Relaxed surfaces of ThCu2Ti2O7 (C2/m)

Miller indices refer to the conventional cell with roughly a = 5.4 Å, b = 20.7 Å, c = 5.4 Å, beta = 90.3°. A slab's termination, or an adsorbate's site, needn't be the most stable one. Unless it was free, the lattice is the bulk crystal's, which may come from another functional.

A (13-1) slab (16 Cu, 56 O, 8 Th and 16 Ti atoms), relaxed in r2SCAN:
96
Lattice="7.5884 0 0 -1.8829 11.8538 0 0 0 28.8758" pbc="T T F"
O 3.853 1.014 8.225
O 5.872 2.666 8.537
O 1.672 2.414 8.627
O 1.767 10.36 8.634
O 5.813 10.705 8.714
Ti 4.011 2.696 8.94
Cu 2.522 6.06 8.917
O 3.73 4.649 9.127
O 1.446 7.49 9.09
Ti 0.024 2.888 9.245
O 6.016 7.568 9.205
Cu 4.978 6.056 9.254
Th 3.784 11.652 9.314
Th 2.02 0.031 9.423
Cu -0.12 6.287 9.494
Ti 1.857 9.027 9.896
O 3.793 9.287 9.895
Ti 5.707 9.134 10.006
O 0.115 4.468 10.103
O -0.136 1.352 10.238
O 0.008 9.657 10.441
O 3.919 2.075 10.592
Cu 3.231 5.041 10.971
O 2.334 11.267 10.982
O 5.277 10.951 11.267
Cu 6.488 4.96 11.394
O 1.925 0.423 11.753
O 5.567 8.514 11.884
O 1.995 8.687 11.92
Ti -0.026 0.911 12.221
Ti 3.849 1.031 12.285
O 2.252 5.721 12.398
O 5.704 0.917 12.485
Cu 1.298 4.172 12.591
O 5.375 5.592 12.693
Th 3.764 10.061 12.739
O 0.362 2.612 12.759
Th -0.016 9.993 12.804
Cu 4.506 4.019 13.04
O -0.005 7.367 13.2
Ti 1.886 7.234 13.32
O 3.55 2.478 13.358
Ti 5.699 7.257 13.351
O 1.796 11.417 13.579
O -1.715 11.587 13.721
O 3.782 7.788 13.756
Cu 6.926 3.25 14.13
O 6.071 9.117 14.396
O 1.518 9.07 14.48
Cu 2.546 3.083 14.746
O 3.807 10.399 15.12
O 1.715 6.6 15.155
O 5.792 6.77 15.297
O 5.922 3.855 15.518
Ti 1.889 10.93 15.525
Ti 5.702 10.954 15.556
O 0.005 10.821 15.676
Cu 4.965 2.315 15.836
O 1.521 3.721 16.117
Th 3.824 8.126 16.137
Th 0.016 8.194 16.072
O 4.096 0.742 16.182
Cu 0.585 2.161 16.285
O 3.767 5.416 16.391
O 7.22 0.613 16.478
Ti 5.622 5.302 16.59
Ti 1.908 5.422 16.654
O 5.594 9.5 16.956
O 2.021 9.673 16.991
O -0.043 5.91 17.123
Cu 2.983 1.374 17.482
O 2.312 7.236 17.609
Cu 6.24 1.293 17.905
O 5.255 6.921 17.894
O 5.552 4.258 18.284
O -0.008 8.53 18.434
O 2.018 4.981 18.638
O 1.768 1.865 18.773
Ti 1.881 9.053 18.87
O 3.795 8.9 18.981
Ti 5.731 9.16 18.98
Cu 2.002 0.046 19.382
Th -0.137 6.302 19.453
Cu 4.494 0.277 19.622
Ti 1.859 3.446 19.631
Th 3.804 6.535 19.562
O 5.741 1.684 19.748
O 1.572 10.619 19.671
O -1.446 10.697 19.786
Ti 5.46 3.637 19.936
Cu 6.949 0.273 19.959
O 0.21 3.92 20.249
O 1.776 7.483 20.161
O 5.821 7.827 20.242
O 3.599 3.667 20.338
O 5.618 5.32 20.651

A (001) slab (8 Cu, 28 O, 4 Th and 8 Ti atoms), relaxed in r2SCAN with the first 20 atoms held:
48
Lattice="5.3861 0 0 2.693 10.3823 0 0 0 26.3652" pbc="T T F"
Ti 1.333 2.156 11.849
O 1.079 3.954 11.78
Cu 2.428 5.191 11.828
Cu 5.121 5.192 11.828
O 3.772 6.429 11.78
Ti 4.026 8.227 11.849
Th 3.982 0 11.87
O 1.62 0 12.05
O 5.359 1.625 13.183
O 2.666 2.055 13.183
O 5.359 8.327 13.183
O 2.666 8.757 13.183
O 3.712 0 14.315
Th 1.35 0 14.496
Ti 3.999 2.156 14.516
Cu 2.904 5.191 14.537
Cu 5.597 5.192 14.537
Ti 6.692 8.227 14.516
O 4.253 3.954 14.585
O 6.946 6.429 14.585
O 5.328 8.408 8.019
O 2.554 8.903 7.958
O 3.314 0.984 8.16
O 4.228 3.876 8.67
Th 4.142 9.988 8.895
Cu 2.899 5.062 9.005
Cu 5.564 5.06 9.018
Ti 6.76 8.063 9.03
O 6.934 6.24 9.232
Ti 3.953 2.164 9.275
O 5.362 1.42 10.292
O 2.712 8.848 10.525
O 5.488 8.8 10.491
O 2.7 1.809 10.56
O 5.313 1.534 15.84
O 5.325 8.573 15.806
O 2.537 1.583 15.874
O 2.663 8.963 16.073
O 1.091 4.143 17.133
Ti 4.072 8.218 17.091
Ti 1.264 2.32 17.336
Cu 2.461 5.322 17.347
Cu 5.126 5.32 17.36
Th 3.883 0.394 17.47
O 3.797 6.506 17.695
O 4.711 9.398 18.205
O 2.697 1.974 18.346
O 5.47 1.479 18.408

A (021) slab (12 Cu, 42 O, 6 Th and 12 Ti atoms), relaxed in r2SCAN with the first 30 atoms held:
72
Lattice="5.3861 0 0 -2.666 11.6901 0 0 0 30.3212" pbc="T T F"
O 2.666 5.309 12.028
O 1.56 2.596 12.203
Ti -1.36 9.279 12.582
Ti 1.306 4.224 12.968
O -1.614 10.908 13.346
O 2.666 8.195 13.522
O -0.027 8.577 13.719
O 1.019 6.231 13.781
Th -1.343 6.148 13.941
Cu 2.401 0.294 13.957
Cu 5.094 0.295 13.958
O -0.041 3.948 14.349
O 3.745 1.416 14.484
O 2.652 4.189 14.474
Ti 1.306 8.054 14.95
Ti 3.999 2.981 15.372
O 2.652 6.845 15.848
O 1.56 9.619 15.838
O -0.041 7.086 15.973
Th 1.262 4.886 16.38
Cu 0.211 10.739 16.363
Cu 2.904 10.74 16.364
O 4.286 4.803 16.54
O -0.054 2.457 16.602
O 2.639 2.839 16.8
O 1.533 0.126 16.975
Ti -1.387 6.81 17.353
Ti 1.279 1.755 17.74
O -1.641 8.439 18.118
O 2.639 5.726 18.293
O 1.06 2.011 8.089
O -1.689 10.488 8.175
O 1.016 9.367 8.802
Cu -0.266 2.991 8.886
Cu 2.387 3.042 8.851
Ti 1.172 0.372 8.963
Th -1.272 8.501 9.241
O 3.767 4.034 9.499
O -0.055 6.639 9.627
O 2.79 0.231 9.844
O 2.75 6.764 9.756
Ti 1.303 10.404 10.16
O 5.266 0.187 10.269
Ti 4.041 5.546 10.51
O 2.675 9.284 11.026
Cu 2.67 1.6 11.102
O -0.051 9.515 11.13
Cu 0.234 1.522 11.474
Th 1.316 7.225 11.578
O 0.005 4.955 11.792
O -1.08 7.286 11.845
O 0.999 3.748 18.477
O -0.086 6.079 18.529
Th 3.989 3.809 18.743
Cu -0.315 9.512 18.847
O -0.03 1.52 19.191
Cu 2.635 9.434 19.219
O 2.63 1.75 19.296
Ti 1.264 5.488 19.811
O 0.038 10.847 20.052
Ti 4.002 0.63 20.162
O 2.515 10.803 20.477
O 2.554 4.27 20.565
O -0.026 4.395 20.694
O 1.538 7 20.822
Th 1.191 2.533 21.08
Cu 0.184 8.043 21.436
Ti -1.254 10.663 21.358
O 4.289 1.667 21.519
Cu 2.918 7.992 21.47
O 1.608 0.546 22.147
O -1.142 9.023 22.233
